Relaxed structures: P-43m Cu3NbSe4(110) on P21/c La2Si2O7(011)

2 cells of Cu3NbSe4(110) on 1 of La2Si2O7(011), with [001] along [100]; the film is strained by −0.7% and −3.5% in the plane and +1.4% along its normal. The learned potential PET-MAD placed the film on the substrate, for up to three pairs of terminations. DFT then relaxed up to 6 Å on each side of the interface, with the rest of the substrate held and the rest of the film rigid, and the same atoms of each slab alone.

The interface (36 Cu, 24 La, 12 Nb, 84 O, 48 Se and 24 Si atoms), relaxed in r2SCAN+rVV10:
228
Lattice="5.4243 0 0 -0.0936 15.7818 0 0 0 60.48" pbc="T T F"
La 4.159 8.813 7.042
La 4.361 2.788 7.247
O 2.598 10.458 7.259
O 1.254 2.454 7.475
O -0.059 10.707 7.618
O 0.51 7.665 7.701
O 4.003 0.796 7.86
La 3.93 12.674 8.251
O 2.923 4.249 8.446
Si 1.398 10.665 8.352
O 0.158 4.462 8.517
O 3.037 7.548 8.566
Si 1.486 3.535 8.65
O 5.3 14.545 8.926
Si 1.482 7.847 8.992
O 1.75 12.05 9.083
Si 4.056 15.571 9.108
O 2.789 14.564 9.241
O 1.398 9.43 9.421
La 4.201 5.778 9.893
O 1.453 2.929 10.193
O 0.997 6.945 10.225
O 4.534 12.316 10.338
O 4.272 0.711 10.456
La 1.281 13.653 10.832
O 3.96 10.018 11.412
Si 1.524 3.777 11.58
O 2.748 4.847 11.578
O 3.736 7.356 11.665
Si 4.138 11.605 11.725
O 0.158 4.639 11.859
Si 4.211 0.273 12.006
Si 3.972 8.756 12.402
O 2.79 12.223 12.391
O -0.082 15.005 12.356
O 2.753 15.262 12.433
La 1.401 6.818 12.557
O -0.044 11.924 12.721
O 1.871 2.879 12.871
O 4.497 1.539 12.962
O 5.337 8.669 13.297
O 2.748 8.839 13.505
La 4.075 3.812 13.696
La 1.358 0.878 13.855
La 4.066 13.662 14.129
La 1.349 10.728 14.288
O 2.677 5.701 14.48
O 0.087 5.87 14.687
O 0.927 13.001 15.022
O 3.553 11.661 15.114
O 0.044 2.616 15.263
La 4.023 7.722 15.428
O 2.634 2.317 15.594
Si 1.452 5.784 15.583
O 2.578 15.059 15.552
O -0.011 15.317 15.628
Si 1.214 14.267 15.977
O 5.299 9.881 16.085
Si 1.278 2.92 16.275
O 1.738 7.153 16.383
Si 3.943 10.743 16.378
O 2.71 9.691 16.488
O 1.448 4.509 16.584
La 4.108 0.986 17.068
O 1.217 13.835 17.54
O 0.888 2.108 17.611
O 4.537 7.585 17.654
O 4.113 11.64 17.725
La 1.317 8.707 18.196
O 3.976 5.184 18.68
O 2.715 0.002 18.776
O 3.686 2.54 18.882
Si 1.388 14.732 18.886
Si 4.147 6.773 18.989
O 0.031 15.594 19.18
Si 4.117 11.208 19.288
O 5.342 10.158 19.636
Si 3.973 3.909 19.682
O 2.79 7.377 19.671
O 2.753 10.415 19.713
La 1.401 1.971 19.837
O 5.38 7.077 20.001
O 4.404 12.474 20.242
O 1.778 13.814 20.151
O 5.337 3.823 20.577
O 2.748 3.993 20.785
La 3.982 14.747 20.976
La 1.264 11.813 21.135
La 4.066 8.816 21.409
La 1.349 5.881 21.568
O 2.677 0.854 21.76
O 0.087 1.024 21.967
O 0.927 8.154 22.302
O 3.553 6.814 22.394
O -0.049 13.551 22.543
La 4.023 2.875 22.708
Si 1.448 0.938 22.839
O 2.578 10.213 22.831
O -0.006 10.47 22.874
O 2.516 13.225 22.92
Si 1.21 9.422 23.248
O 5.274 5.054 23.42
O 1.684 2.35 23.565
Si 1.171 13.879 23.56
O 2.688 4.862 23.722
Si 3.916 5.927 23.699
O 1.377 15.472 23.857
La 4.018 11.807 24.413
O 1.135 8.953 24.79
O 0.725 13.189 24.944
O 4.393 2.737 25.017
O 4.054 6.775 25.112
La 1.252 3.84 25.362
O 4.161 0.242 25.911
O 2.495 10.878 26.017
Si 1.236 9.861 26.146
O 3.53 13.404 26.157
Si 3.968 1.836 26.281
O -0.013 10.88 26.326
Si 4.028 6.082 26.605
O 2.415 2.073 26.714
O 2.621 5.308 26.704
O -0.005 5.301 26.816
Si 3.809 14.779 26.92
La 1.337 12.752 27.024
O 1.365 8.821 27.377
O 4.997 2.145 27.496
O 5.128 14.674 27.919
O 2.512 14.995 27.882
O 3.994 7.021 27.991
La 1.377 6.829 28.073
La 1.201 0.938 28.348
Se 3.389 11.551 29.251
Se 2.972 3.774 29.398
Cu 4.66 13.537 29.422
Cu 4.214 5.764 29.461
Cu 1.968 11.608 31.234
Nb 4.429 3.736 31.321
Se 0.341 5.83 31.264
Se 0.629 9.589 31.296
Nb 4.683 11.583 31.289
Se 0.622 13.658 31.323
Se 0.435 1.759 31.399
Cu 1.713 3.809 31.43
Se 3.17 7.703 33.321
Cu 4.669 9.62 33.284
Se 3.252 11.595 33.288
Cu 4.598 13.592 33.298
Se 3.127 15.539 33.319
Cu 4.527 1.794 33.395
Se 3.115 3.756 33.395
Cu 4.52 5.702 33.361
Se 0.56 1.801 35.34
Se 0.536 5.67 35.344
Cu 1.851 7.686 35.343
Nb 4.556 7.674 35.343
Se 0.513 9.692 35.34
Se 0.489 13.561 35.344
Cu 1.804 15.577 35.343
Nb 4.509 15.565 35.343
Se 3.2 3.725 37.347
Se 3.153 11.616 37.347
Cu 4.62 1.761 37.357
Cu 4.592 5.704 37.358
Se 3.177 7.673 37.368
Cu 4.573 9.652 37.357
Cu 4.545 13.595 37.358
Se 3.13 15.564 37.368
Se 0.56 1.725 39.375
Cu 1.874 3.74 39.374
Nb 4.58 3.729 39.373
Se 0.537 5.746 39.371
Se 0.513 9.616 39.375
Cu 1.827 11.631 39.374
Nb 4.533 11.62 39.373
Se 0.49 13.637 39.371
Cu 4.615 1.758 41.389
Se 3.2 3.727 41.399
Cu 4.597 5.706 41.388
Se 3.176 7.671 41.378
Cu 4.568 9.649 41.389
Se 3.153 11.618 41.399
Cu 4.55 13.597 41.388
Se 3.129 15.562 41.378
Se 0.56 1.801 43.402
Se 0.536 5.67 43.406
Cu 1.851 7.686 43.405
Nb 4.556 7.674 43.404
Se 0.513 9.692 43.402
Se 0.489 13.561 43.406
Cu 1.804 15.577 43.405
Nb 4.509 15.565 43.404
Cu 4.62 1.761 45.419
Se 3.2 3.725 45.409
Cu 4.592 5.704 45.42
Se 3.177 7.673 45.43
Cu 4.573 9.652 45.419
Se 3.153 11.616 45.409
Cu 4.545 13.595 45.42
Se 3.13 15.564 45.43
Se 0.56 1.725 47.437
Cu 1.874 3.74 47.435
Nb 4.58 3.729 47.435
Se 0.537 5.746 47.433
Se 0.513 9.616 47.437
Cu 1.827 11.631 47.435
Nb 4.533 11.62 47.435
Se 0.49 13.637 47.433
Cu 4.579 1.732 49.417
Cu 4.532 9.623 49.417
Se 3.199 3.728 49.455
Cu 4.651 5.687 49.476
Se 3.195 7.628 49.47
Se 3.152 11.619 49.455
Cu 4.604 13.578 49.476
Se 3.148 15.518 49.47
Se 0.582 1.856 51.358
Se 0.535 9.747 51.358
Se 0.527 5.688 51.507
Cu 1.849 7.704 51.468
Nb 4.566 7.656 51.501
Se 0.481 13.579 51.507
Nb 4.519 15.547 51.501
Cu 1.803 15.595 51.468
Cu 4.381 1.875 53.01
Cu 4.334 9.766 53.01
Se 3.13 7.871 53.509
Se 3.083 15.762 53.509

The strained slab of P-43m Cu3NbSe4(110) alone (36 Cu, 12 Nb and 48 Se atoms), relaxed in r2SCAN+rVV10:
96
Lattice="5.4243 0 0 -0.0936 15.7818 0 0 0 38.4" pbc="T T F"
Se 3.178 3.851 7.079
Se 3.131 11.742 7.079
Cu 4.413 5.736 7.541
Cu 4.367 13.627 7.541
Se 0.564 1.691 9.086
Cu 1.884 3.717 9.113
Nb 4.595 3.658 9.099
Se 0.517 9.582 9.086
Nb 4.548 11.549 9.099
Cu 1.837 11.608 9.113
Se 0.567 5.753 9.231
Se 0.52 13.644 9.231
Cu 4.674 1.692 11.11
Se 3.213 3.63 11.132
Se 3.193 7.614 11.133
Cu 4.627 9.583 11.11
Se 3.166 11.521 11.132
Se 3.147 15.504 11.133
Cu 4.569 5.609 11.171
Cu 4.522 13.5 11.171
Se 0.577 1.743 13.152
Se 0.553 5.612 13.156
Cu 1.868 7.628 13.155
Nb 4.573 7.616 13.154
Se 0.53 9.634 13.152
Se 0.506 13.503 13.156
Cu 1.821 15.519 13.155
Nb 4.526 15.507 13.154
Cu 4.637 1.703 15.169
Se 3.216 3.667 15.159
Cu 4.609 5.646 15.17
Se 3.194 7.615 15.18
Cu 4.59 9.594 15.169
Se 3.17 11.558 15.159
Cu 4.562 13.537 15.17
Se 3.147 15.506 15.18
Se 0.576 1.667 17.187
Cu 1.891 3.683 17.185
Nb 4.596 3.671 17.185
Se 0.554 5.688 17.183
Se 0.53 9.558 17.187
Cu 1.844 11.573 17.185
Nb 4.55 11.562 17.185
Se 0.507 13.579 17.183
Cu 4.632 1.701 19.201
Se 3.217 3.669 19.211
Cu 4.613 5.648 19.2
Se 3.193 7.613 19.19
Cu 4.585 9.591 19.201
Se 3.17 11.56 19.211
Cu 4.567 13.539 19.2
Se 3.146 15.504 19.19
Se 0.577 1.743 21.214
Se 0.553 5.612 21.218
Cu 1.868 7.628 21.216
Nb 4.573 7.616 21.216
Se 0.53 9.634 21.214
Se 0.506 13.503 21.218
Cu 1.821 15.519 21.216
Nb 4.526 15.507 21.216
Cu 4.637 1.703 23.23
Se 3.216 3.667 23.221
Cu 4.609 5.646 23.232
Se 3.194 7.615 23.242
Cu 4.59 9.594 23.23
Se 3.17 11.558 23.221
Cu 4.562 13.537 23.232
Se 3.147 15.506 23.242
Se 0.576 1.667 25.248
Cu 1.891 3.683 25.247
Nb 4.596 3.671 25.247
Se 0.554 5.688 25.244
Se 0.53 9.558 25.248
Cu 1.844 11.573 25.247
Nb 4.55 11.562 25.247
Se 0.507 13.579 25.244
Cu 4.596 1.674 27.229
Cu 4.549 9.565 27.229
Se 3.216 3.67 27.266
Cu 4.668 5.629 27.288
Se 3.211 7.57 27.282
Se 3.169 11.561 27.266
Cu 4.621 13.52 27.288
Se 3.165 15.461 27.282
Se 0.599 1.799 29.17
Se 0.552 9.69 29.17
Se 0.544 5.63 29.318
Cu 1.866 7.646 29.279
Nb 4.582 7.598 29.313
Se 0.498 13.521 29.318
Cu 1.819 15.537 29.279
Nb 4.535 15.489 29.313
Cu 4.397 1.817 30.822
Cu 4.351 9.708 30.822
Se 3.146 7.813 31.321
Se 3.1 15.704 31.321
